Relaxed crystal structures

La27Pt17Si (P1), relaxed in r2SCAN:
{"group": "P1", "cell": {"a": 9.101, "b": 9.192, "c": 17.473, "alpha": 89.46, "beta": 90, "gamma": 59.67}, "sites": [["La", "1a", 0, 0, 0], ["La", "1a", 0.3298, 0.3402, 0.8637], ["La", "1a", 0.3191, 0.3541, 0.4656], ["La", "1a", 0.5708, 0.089, 0.2602], ["La", "1a", 0.0862, 0.5979, 0.0719], ["La", "1a", 0.3331, 0.5956, 0.2553], ["La", "1a", 0.3178, 0.0935, 0.0755], ["La", "1a", 0.0596, 0.3585, 0.2576], ["La", "1a", 0.5946, 0.3168, 0.0741], ["La", "1a", 0.654, 0.6857, 0.3312], ["La", "1a", -0.0064, 0.0203, 0.1985], ["La", "1a", -0.0072, 0.0116, 0.8009], ["La", "1a", 0.2388, 0.7518, 0.5914], ["La", "1a", 0.7419, 0.2814, 0.4099], ["La", "1a", 0.0082, 0.261, 0.5899], ["La", "1a", 0.967, 0.7808, 0.4109], ["La", "1a", 0.7263, 0.0321, 0.5921], ["La", "1a", 0.2494, 1.0029, 0.4093], ["La", "1a", 0.3233, 0.3477, 0.6655], ["La", "1a", 0.6579, 0.6825, 0.5326], ["La", "1a", 0.663, 0.6633, 0.1312], ["La", "1a", 0.9118, 0.4072, 0.9224], ["La", "1a", 0.411, 0.9415, 0.7416], ["La", "1a", 0.6776, 0.923, 0.9257], ["La", "1a", 0.6447, 0.43, 0.7399], ["La", "1a", 0.4033, 0.6858, 0.922], ["La", "1a", 0.9217, 0.6654, 0.7414], ["Si", "1a", 0.9102, 0.74, 0.2301], ["Pt", "1a", 0.745, 0.9411, 0.1037], ["Pt", "1a", 0.3458, 0.9399, 0.2374], ["Pt", "1a", 0.3087, 0.7489, 0.0939], ["Pt", "1a", 0.7069, 0.3633, 0.2386], ["Pt", "1a", 0.9461, 0.3226, 0.0915], ["Pt", "1a", 0.5864, 0.4021, 0.571], ["Pt", "1a", 0.3909, 0.6316, 0.4278], ["Pt", "1a", 0.0072, 0.6134, 0.5707], ["Pt", "1a", 0.9709, 0.4212, 0.4265], ["Pt", "1a", 0.3772, 0.0318, 0.5708], ["Pt", "1a", 0.5982, 1.0006, 0.4302], ["Pt", "1a", 0.2623, 0.0582, 0.905], ["Pt", "1a", 0.0626, 0.2922, 0.7603], ["Pt", "1a", 0.6791, 0.2704, 0.904], ["Pt", "1a", 0.6435, 0.0788, 0.7615], ["Pt", "1a", 0.0497, 0.6922, 0.9026], ["Pt", "1a", 0.2732, 0.6617, 0.7607]]}

La27Pt17Pb (P1), relaxed in r2SCAN:
{"group": "P1", "cell": {"a": 9.136, "b": 9.198, "c": 17.61, "alpha": 89.58, "beta": 90.22, "gamma": 59.71}, "sites": [["La", "1a", 0, 0, 0], ["La", "1a", 0.3272, 0.3436, 0.8679], ["La", "1a", 0.318, 0.3555, 0.4702], ["La", "1a", 0.5608, 0.0987, 0.2633], ["La", "1a", 0.0831, 0.6009, 0.0719], ["La", "1a", 0.3421, 0.6033, 0.2621], ["La", "1a", 0.3173, 0.0934, 0.0767], ["La", "1a", 0.0589, 0.3449, 0.2695], ["La", "1a", 0.5958, 0.3228, 0.0745], ["La", "1a", 0.6485, 0.6908, 0.3443], ["La", "1a", -0.0076, 0.0369, 0.1937], ["La", "1a", -0.0093, 0.0146, 0.8036], ["La", "1a", 0.2369, 0.7545, 0.6], ["La", "1a", 0.7375, 0.284, 0.416], ["La", "1a", 0.0052, 0.2612, 0.5946], ["La", "1a", 0.9641, 0.7873, 0.4284], ["La", "1a", 0.7194, 0.0389, 0.5999], ["La", "1a", 0.2486, 1.0013, 0.418], ["La", "1a", 0.3164, 0.3525, 0.6705], ["La", "1a", 0.654, 0.685, 0.5427], ["La", "1a", 0.657, 0.6686, 0.138], ["La", "1a", 0.9094, 0.4084, 0.9261], ["La", "1a", 0.4085, 0.9464, 0.747], ["La", "1a", 0.6753, 0.9257, 0.9289], ["La", "1a", 0.6406, 0.4334, 0.7446], ["La", "1a", 0.403, 0.6896, 0.9246], ["La", "1a", 0.9163, 0.6673, 0.748], ["Pb", "1a", 0.9249, 0.7395, 0.2431], ["Pt", "1a", 0.7279, 0.9561, 0.0996], ["Pt", "1a", 0.3433, 0.9452, 0.2438], ["Pt", "1a", 0.3076, 0.7502, 0.0951], ["Pt", "1a", 0.7059, 0.3641, 0.2445], ["Pt", "1a", 0.9464, 0.3337, 0.0941], ["Pt", "1a", 0.5809, 0.406, 0.5767], ["Pt", "1a", 0.3907, 0.6328, 0.4361], ["Pt", "1a", 0.0051, 0.6132, 0.5792], ["Pt", "1a", 0.9657, 0.4258, 0.4357], ["Pt", "1a", 0.374, 0.0354, 0.5766], ["Pt", "1a", 0.5948, 1.0038, 0.4364], ["Pt", "1a", 0.2602, 0.062, 0.9087], ["Pt", "1a", 0.0596, 0.2947, 0.7645], ["Pt", "1a", 0.6777, 0.2727, 0.9068], ["Pt", "1a", 0.6394, 0.0836, 0.7667], ["Pt", "1a", 0.0489, 0.6948, 0.9058], ["Pt", "1a", 0.2699, 0.6635, 0.7664]]}

La27WPt17 (P1), relaxed in r2SCAN:
{"group": "P1", "cell": {"a": 9.102, "b": 9.136, "c": 17.441, "alpha": 89.85, "beta": 90.33, "gamma": 60.18}, "sites": [["La", "1a", 0, 0, 0], ["La", "1a", 0.3318, 0.3422, 0.8646], ["La", "1a", 0.3278, 0.3452, 0.4662], ["La", "1a", 0.5946, 0.0673, 0.2581], ["La", "1a", 0.0888, 0.5954, 0.0772], ["La", "1a", 0.342, 0.5879, 0.2586], ["La", "1a", 0.327, 0.0798, 0.0719], ["La", "1a", 0.0745, 0.3462, 0.2559], ["La", "1a", 0.5992, 0.3238, 0.0724], ["La", "1a", 0.6809, 0.6724, 0.3275], ["La", "1a", 0.0009, -0.0061, 0.201], ["La", "1a", -0.001, 0.009, 0.8], ["La", "1a", 0.2446, 0.7453, 0.5902], ["La", "1a", 0.7444, 0.2752, 0.4059], ["La", "1a", 0.0082, 0.2592, 0.5897], ["La", "1a", 0.9825, 0.7623, 0.4046], ["La", "1a", 0.7311, 0.022, 0.5909], ["La", "1a", 0.2688, 0.9904, 0.4047], ["La", "1a", 0.3283, 0.3445, 0.6655], ["La", "1a", 0.6602, 0.6765, 0.5287], ["La", "1a", 0.6795, 0.6642, 0.1358], ["La", "1a", 0.9175, 0.4079, 0.9244], ["La", "1a", 0.4152, 0.9387, 0.7396], ["La", "1a", 0.6795, 0.9216, 0.9219], ["La", "1a", 0.6506, 0.4283, 0.741], ["La", "1a", 0.4052, 0.6883, 0.9227], ["La", "1a", 0.9258, 0.6618, 0.7415], ["W", "1a", 0.93, 0.7202, 0.236], ["Pt", "1a", 0.7392, 0.949, 0.0924], ["Pt", "1a", 0.3517, 0.9316, 0.2344], ["Pt", "1a", 0.3246, 0.7383, 0.0917], ["Pt", "1a", 0.715, 0.3452, 0.2363], ["Pt", "1a", 0.952, 0.31, 0.0918], ["Pt", "1a", 0.5952, 0.394, 0.5709], ["Pt", "1a", 0.4017, 0.6234, 0.4278], ["Pt", "1a", 0.0131, 0.604, 0.5707], ["Pt", "1a", 0.9825, 0.4055, 0.4286], ["Pt", "1a", 0.3804, 0.0255, 0.5701], ["Pt", "1a", 0.6086, 1, 0.4294], ["Pt", "1a", 0.2651, 0.0587, 0.9033], ["Pt", "1a", 0.0668, 0.2902, 0.7604], ["Pt", "1a", 0.6829, 0.2723, 0.9027], ["Pt", "1a", 0.6462, 0.0802, 0.7604], ["Pt", "1a", 0.0519, 0.691, 0.9039], ["Pt", "1a", 0.278, 0.6584, 0.7601]]}

La27Pt17Ge (P1), relaxed in r2SCAN:
{"group": "P1", "cell": {"a": 9.091, "b": 9.176, "c": 17.541, "alpha": 89.68, "beta": 90.12, "gamma": 59.74}, "sites": [["La", "1a", 0, 0, 0], ["La", "1a", 0.3285, 0.3409, 0.8661], ["La", "1a", 0.3198, 0.352, 0.4684], ["La", "1a", 0.5719, 0.0862, 0.2621], ["La", "1a", 0.08, 0.6015, 0.0742], ["La", "1a", 0.3335, 0.5972, 0.2595], ["La", "1a", 0.317, 0.0903, 0.0768], ["La", "1a", 0.059, 0.3522, 0.2624], ["La", "1a", 0.5947, 0.3194, 0.075], ["La", "1a", 0.655, 0.6839, 0.3369], ["La", "1a", -0.008, 0.0189, 0.1974], ["La", "1a", -0.0077, 0.012, 0.8024], ["La", "1a", 0.2382, 0.7516, 0.5951], ["La", "1a", 0.7411, 0.2794, 0.4127], ["La", "1a", 0.0076, 0.2595, 0.5925], ["La", "1a", 0.9677, 0.78, 0.4165], ["La", "1a", 0.7259, 0.0321, 0.5955], ["La", "1a", 0.2497, 1.0004, 0.4128], ["La", "1a", 0.3223, 0.3479, 0.6682], ["La", "1a", 0.6572, 0.6816, 0.5371], ["La", "1a", 0.6609, 0.6647, 0.1365], ["La", "1a", 0.9109, 0.408, 0.9252], ["La", "1a", 0.4108, 0.9418, 0.7442], ["La", "1a", 0.6758, 0.9237, 0.9276], ["La", "1a", 0.6441, 0.4308, 0.7426], ["La", "1a", 0.4033, 0.6861, 0.9239], ["La", "1a", 0.9203, 0.665, 0.7446], ["Ge", "1a", 0.9156, 0.7344, 0.2369], ["Pt", "1a", 0.735, 0.9477, 0.1016], ["Pt", "1a", 0.3436, 0.9406, 0.2409], ["Pt", "1a", 0.3083, 0.7452, 0.0955], ["Pt", "1a", 0.7062, 0.3604, 0.2416], ["Pt", "1a", 0.9453, 0.3246, 0.0941], ["Pt", "1a", 0.5853, 0.4017, 0.5739], ["Pt", "1a", 0.3915, 0.6296, 0.4314], ["Pt", "1a", 0.0073, 0.6116, 0.5741], ["Pt", "1a", 0.9702, 0.4199, 0.4304], ["Pt", "1a", 0.3769, 0.0317, 0.5735], ["Pt", "1a", 0.5985, 0.9989, 0.4329], ["Pt", "1a", 0.2619, 0.0591, 0.9073], ["Pt", "1a", 0.0622, 0.2921, 0.763], ["Pt", "1a", 0.6785, 0.271, 0.9061], ["Pt", "1a", 0.6424, 0.0798, 0.7641], ["Pt", "1a", 0.0494, 0.6924, 0.9052], ["Pt", "1a", 0.2723, 0.6611, 0.7637]]}

La27RhPt17 (P1), relaxed in r2SCAN:
{"group": "P1", "cell": {"a": 9.14, "b": 9.103, "c": 17.394, "alpha": 90.02, "beta": 89.96, "gamma": 60.11}, "sites": [["La", "1a", 0, 0, 0], ["La", "1a", 0.3341, 0.334, 0.8645], ["La", "1a", 0.3343, 0.3355, 0.4667], ["La", "1a", 0.5822, 0.0725, 0.2567], ["La", "1a", 0.085, 0.5949, 0.0768], ["La", "1a", 0.3516, 0.5795, 0.2573], ["La", "1a", 0.3184, 0.085, 0.0748], ["La", "1a", 0.0702, 0.3542, 0.2561], ["La", "1a", 0.596, 0.318, 0.0745], ["La", "1a", 0.6726, 0.6695, 0.3301], ["La", "1a", 0.0006, -0.0063, 0.2001], ["La", "1a", 0.0007, 0.0009, 0.8006], ["La", "1a", 0.2488, 0.7394, 0.5895], ["La", "1a", 0.7523, 0.2652, 0.4071], ["La", "1a", 0.0151, 0.2506, 0.5903], ["La", "1a", 0.9873, 0.7524, 0.4044], ["La", "1a", 0.7391, 0.0147, 0.5897], ["La", "1a", 0.2649, 0.9871, 0.4063], ["La", "1a", 0.3349, 0.3345, 0.6653], ["La", "1a", 0.6674, 0.6678, 0.5301], ["La", "1a", 0.6674, 0.6667, 0.1332], ["La", "1a", 0.916, 0.4047, 0.9242], ["La", "1a", 0.4194, 0.9297, 0.7408], ["La", "1a", 0.6816, 0.9156, 0.9241], ["La", "1a", 0.6535, 0.4189, 0.7411], ["La", "1a", 0.4036, 0.6819, 0.924], ["La", "1a", 0.931, 0.6529, 0.7409], ["Rh", "1a", 0.9236, 0.72, 0.2371], ["Pt", "1a", 0.7388, 0.9458, 0.095], ["Pt", "1a", 0.3507, 0.9304, 0.2369], ["Pt", "1a", 0.3168, 0.7361, 0.0944], ["Pt", "1a", 0.7207, 0.3487, 0.2369], ["Pt", "1a", 0.9474, 0.3143, 0.0944], ["Pt", "1a", 0.5985, 0.3873, 0.5705], ["Pt", "1a", 0.4059, 0.6156, 0.4269], ["Pt", "1a", 0.018, 0.5983, 0.5701], ["Pt", "1a", 0.9849, 0.4041, 0.4274], ["Pt", "1a", 0.3869, 0.0185, 0.5703], ["Pt", "1a", 0.6155, 0.9856, 0.4269], ["Pt", "1a", 0.2648, 0.0531, 0.9041], ["Pt", "1a", 0.0707, 0.2815, 0.7608], ["Pt", "1a", 0.6841, 0.2644, 0.9043], ["Pt", "1a", 0.6509, 0.0702, 0.7604], ["Pt", "1a", 0.0529, 0.6839, 0.9051], ["Pt", "1a", 0.2817, 0.6507, 0.7604]]}

La27Pt17Sn (P1), relaxed in r2SCAN:
{"group": "P1", "cell": {"a": 9.133, "b": 9.207, "c": 17.567, "alpha": 89.4, "beta": 90.14, "gamma": 59.71}, "sites": [["La", "1a", 0, 0, 0], ["La", "1a", 0.3272, 0.3444, 0.8664], ["La", "1a", 0.3169, 0.3586, 0.4683], ["La", "1a", 0.5623, 0.1004, 0.2629], ["La", "1a", 0.0843, 0.6001, 0.0709], ["La", "1a", 0.3377, 0.6061, 0.2601], ["La", "1a", 0.3189, 0.0935, 0.0761], ["La", "1a", 0.0573, 0.3511, 0.2673], ["La", "1a", 0.5962, 0.3221, 0.0735], ["La", "1a", 0.6475, 0.6935, 0.3411], ["La", "1a", -0.0076, 0.0383, 0.1943], ["La", "1a", -0.0093, 0.0163, 0.8026], ["La", "1a", 0.2359, 0.7571, 0.5975], ["La", "1a", 0.7375, 0.2874, 0.4149], ["La", "1a", 0.0052, 0.2645, 0.5933], ["La", "1a", 0.9631, 0.7899, 0.4238], ["La", "1a", 0.7199, 0.0408, 0.5978], ["La", "1a", 0.2473, 1.0049, 0.416], ["La", "1a", 0.3173, 0.3547, 0.6688], ["La", "1a", 0.6538, 0.688, 0.5403], ["La", "1a", 0.6583, 0.6672, 0.1359], ["La", "1a", 0.9097, 0.4086, 0.9247], ["La", "1a", 0.4083, 0.9484, 0.7453], ["La", "1a", 0.6757, 0.9266, 0.9276], ["La", "1a", 0.6406, 0.4352, 0.7432], ["La", "1a", 0.4028, 0.6904, 0.9233], ["La", "1a", 0.917, 0.6694, 0.7462], ["Sn", "1a", 0.9196, 0.7437, 0.2387], ["Pt", "1a", 0.7317, 0.954, 0.1006], ["Pt", "1a", 0.3433, 0.9472, 0.2421], ["Pt", "1a", 0.3075, 0.7516, 0.0942], ["Pt", "1a", 0.7041, 0.3666, 0.2433], ["Pt", "1a", 0.9476, 0.3331, 0.0927], ["Pt", "1a", 0.5806, 0.4088, 0.5752], ["Pt", "1a", 0.3894, 0.6362, 0.4339], ["Pt", "1a", 0.0045, 0.6165, 0.5768], ["Pt", "1a", 0.9652, 0.4289, 0.4336], ["Pt", "1a", 0.3736, 0.0377, 0.575], ["Pt", "1a", 0.5939, 1.0068, 0.4347], ["Pt", "1a", 0.2609, 0.0623, 0.9076], ["Pt", "1a", 0.0594, 0.2967, 0.7631], ["Pt", "1a", 0.6778, 0.2735, 0.9056], ["Pt", "1a", 0.6398, 0.0848, 0.7651], ["Pt", "1a", 0.049, 0.696, 0.9045], ["Pt", "1a", 0.2698, 0.6657, 0.7646]]}

La27Pt17Cu (P1), relaxed in r2SCAN:
{"group": "P1", "cell": {"a": 9.156, "b": 9.127, "c": 17.396, "alpha": 89.65, "beta": 89.69, "gamma": 59.92}, "sites": [["La", "1a", 0, 0, 0], ["La", "1a", 0.3341, 0.337, 0.8641], ["La", "1a", 0.3358, 0.3386, 0.4651], ["La", "1a", 0.5769, 0.0827, 0.2561], ["La", "1a", 0.0909, 0.5952, 0.0724], ["La", "1a", 0.3517, 0.5887, 0.2572], ["La", "1a", 0.3183, 0.0892, 0.0731], ["La", "1a", 0.0742, 0.35, 0.2561], ["La", "1a", 0.5973, 0.3203, 0.0743], ["La", "1a", 0.671, 0.673, 0.3313], ["La", "1a", 0.0017, 0.0085, 0.1981], ["La", "1a", 0.002, 0.0029, 0.8001], ["La", "1a", 0.2498, 0.7424, 0.5905], ["La", "1a", 0.7571, 0.2672, 0.4073], ["La", "1a", 0.0175, 0.2526, 0.5891], ["La", "1a", 0.9873, 0.7617, 0.4102], ["La", "1a", 0.7388, 0.0214, 0.5903], ["La", "1a", 0.2651, 0.989, 0.4077], ["La", "1a", 0.3344, 0.3377, 0.6649], ["La", "1a", 0.6691, 0.6721, 0.5307], ["La", "1a", 0.6657, 0.6697, 0.1313], ["La", "1a", 0.9154, 0.4054, 0.9232], ["La", "1a", 0.4205, 0.933, 0.7406], ["La", "1a", 0.6827, 0.9175, 0.9229], ["La", "1a", 0.6536, 0.4213, 0.7406], ["La", "1a", 0.4057, 0.6849, 0.9231], ["La", "1a", 0.9305, 0.6552, 0.7405], ["Cu", "1a", 0.9199, 0.7354, 0.2303], ["Pt", "1a", 0.7468, 0.943, 0.0988], ["Pt", "1a", 0.3509, 0.9379, 0.2369], ["Pt", "1a", 0.3168, 0.7401, 0.0942], ["Pt", "1a", 0.721, 0.3575, 0.2364], ["Pt", "1a", 0.9501, 0.322, 0.0942], ["Pt", "1a", 0.5989, 0.3915, 0.57], ["Pt", "1a", 0.408, 0.6185, 0.4277], ["Pt", "1a", 0.019, 0.6025, 0.5699], ["Pt", "1a", 0.985, 0.4128, 0.4247], ["Pt", "1a", 0.3883, 0.0215, 0.5699], ["Pt", "1a", 0.6176, 0.9881, 0.4263], ["Pt", "1a", 0.2634, 0.0559, 0.9035], ["Pt", "1a", 0.0715, 0.2835, 0.7599], ["Pt", "1a", 0.6851, 0.2645, 0.9045], ["Pt", "1a", 0.6515, 0.0727, 0.7605], ["Pt", "1a", 0.0537, 0.6861, 0.9037], ["Pt", "1a", 0.2825, 0.6531, 0.7605]]}
